Relaxed crystal structures

Ag3SbSe2S2 (Pmn21), relaxed in r2SCAN+rVV10:
{"group": "Pmn2_1", "cell": {"a": 7.943, "b": 7.347, "c": 6.736}, "sites": [["Ag", "2a", 0, 0.1809, 0], ["Ag", "4b", 0.2029, 0.299, 0.3647], ["Sb", "2a", 0, 0.803, 0.4013], ["Se", "2a", 0, 0.1027, 0.58], ["Se", "2a", 0, 0.8238, 0.0303], ["S", "4b", 0.2371, 0.6283, 0.5055]]}

Ag3TaSe2S2 (Pmn21), relaxed in r2SCAN+rVV10:
{"group": "Pmn2_1", "cell": {"a": 7.965, "b": 7.047, "c": 6.984}, "sites": [["Ag", "2a", 0, 0.1639, 0], ["Ag", "4b", 0.246, 0.3362, 0.4659], ["Ta", "2a", 0, 0.8178, 0.5045], ["Se", "2a", 0, 0.138, 0.6244], ["Se", "2a", 0, 0.8202, 0.1615], ["S", "4b", 0.2364, 0.6656, 0.6112]]}

Ag2CuTaS4 (Pmn21), relaxed in r2SCAN+rVV10:
{"group": "Pmn2_1", "cell": {"a": 7.541, "b": 6.801, "c": 6.629}, "sites": [["Cu", "2a", 0, 0.167, 0], ["Ag", "4b", 0.2552, 0.3095, 0.4788], ["Ta", "2a", 0, 0.8321, 0.5121], ["S", "2a", 0, 0.1355, 0.6594], ["S", "2a", 0, 0.8705, 0.1716], ["S", "4b", 0.2533, 0.6652, 0.6046]]}

NaAg2TaSeS3 (Pmn21), relaxed in r2SCAN+rVV10:
{"group": "Pmn2_1", "cell": {"a": 8.783, "b": 6.654, "c": 6.794}, "sites": [["Na", "2a", 0, 0.221, 0], ["Ag", "4b", 0.2383, 0.3044, 0.472], ["Ta", "2a", 0, 0.8204, 0.4924], ["S", "2a", 0, 0.1448, 0.6007], ["Se", "2a", 0, 0.8076, 0.1373], ["S", "4b", 0.2126, 0.6652, 0.6086]]}

Ag2AuTaS4 (Pmn21), relaxed in r2SCAN+rVV10:
{"group": "Pmn2_1", "cell": {"a": 7.568, "b": 6.687, "c": 6.905}, "sites": [["Au", "2a", 0, 0.0543, 0], ["Ag", "4b", 0.2877, 0.322, 0.5217], ["Ta", "2a", 0, 0.8357, 0.5995], ["S", "2a", 0, 0.1725, 0.6812], ["S", "2a", 0, 0.8331, 0.2715], ["S", "4b", 0.2585, 0.6716, 0.6706]]}

Ag2CdTiS4 (Pmn21), relaxed in r2SCAN+rVV10:
{"group": "Pmn2_1", "cell": {"a": 7.854, "b": 6.985, "c": 6.687}, "sites": [["Cd", "2a", 0, 0.1542, 0], ["Ag", "4b", 0.2469, 0.3248, 0.4864], ["Ti", "2a", 0, 0.8257, 0.503], ["S", "2a", 0, 0.1298, 0.6217], ["S", "2a", 0, 0.8278, 0.165], ["S", "4b", 0.2361, 0.6667, 0.6133]]}

Ag2CuAsSe2S2 (Pmn21), relaxed in r2SCAN+rVV10:
{"group": "Pmn2_1", "cell": {"a": 7.394, "b": 7.163, "c": 6.547}, "sites": [["Cu", "2a", 0, 0.1881, 0], ["Ag", "4b", 0.2056, 0.3038, 0.38], ["As", "2a", 0, 0.8148, 0.4169], ["Se", "2a", 0, 0.0907, 0.6086], ["Se", "2a", 0, 0.8562, 0.0591], ["S", "4b", 0.2432, 0.6449, 0.5045]]}

Ag2CuPTeSe3 (Pmn21), relaxed in r2SCAN:
{"group": "Pmn2_1", "cell": {"a": 7.683, "b": 7.395, "c": 6.796}, "sites": [["Cu", "2a", 0, 0.1926, 0], ["Ag", "4b", 0.1956, 0.2861, 0.3579], ["P", "2a", 0, 0.8112, 0.4051], ["Se", "2a", 0, 0.0649, 0.5749], ["Te", "2a", 0, 0.8514, 0.0399], ["Se", "4b", 0.2366, 0.6395, 0.4842]]}

Ag2AuPSe4 (Pmn21), relaxed in r2SCAN:
{"group": "Pmn2_1", "cell": {"a": 7.859, "b": 7.363, "c": 6.688}, "sites": [["Au", "2a", 0, 0.1831, 0], ["Ag", "4b", 0.2055, 0.2742, 0.3603], ["P", "2a", 0, 0.8042, 0.3866], ["Se", "2a", 0, 0.0596, 0.5605], ["Se", "2a", 0, 0.8325, 0.0523], ["Se", "4b", 0.2252, 0.6337, 0.4803]]}

Ag2HgTiS4 (Pmn21), relaxed in r2SCAN+rVV10:
{"group": "Pmn2_1", "cell": {"a": 7.831, "b": 6.992, "c": 6.722}, "sites": [["Hg", "2a", 0, 0.1526, 0], ["Ag", "4b", 0.2468, 0.3289, 0.4919], ["Ti", "2a", 0, 0.8271, 0.5067], ["S", "2a", 0, 0.1321, 0.6229], ["S", "2a", 0, 0.8243, 0.1705], ["S", "4b", 0.2348, 0.6676, 0.6214]]}

Ag3TaS4 (I-42m), relaxed in r2SCAN+rVV10:
{"group": "I-42m", "cell": {"a": 5.75, "c": 11.184}, "sites": [["Ta", "2a", 0, 0, 0], ["Ag", "2b", 0, 0, 0.5], ["Ag", "4d", 0, 0.5, 0.25], ["S", "8i", 0.2303, 0.2303, 0.1172]]}

Ag3TaS4 (Pnma), relaxed in r2SCAN+rVV10:
{"group": "Pnma", "cell": {"a": 13.963, "b": 7.529, "c": 6.773}, "sites": [["Ag", "8d", 0.1386, 0.5326, 0.4353], ["Ag", "4c", 0.4056, 0.75, 0.445], ["Ta", "4c", 0.4027, 0.25, 0.3521], ["S", "8d", 0.3134, 0.003, 0.2838], ["S", "4c", 0.0499, 0.25, 0.3071], ["S", "4c", 0.0766, 0.75, 0.1866]]}

Ag3SbS4 (Pnma), no spin, relaxed in r2SCAN+rVV10:
{"group": "Pnma", "cell": {"a": 14.595, "b": 7.767, "c": 6.429}, "sites": [["Ag", "8d", 0.1536, 0.4997, 0.3347], ["Ag", "4c", 0.3782, 0.75, 0.4743], ["Sb", "4c", 0.3994, 0.25, 0.3428], ["S", "8d", 0.3201, -0.0034, 0.2397], ["S", "4c", 0.0402, 0.25, 0.3401], ["S", "4c", 0.0612, 0.75, 0.1977]]}
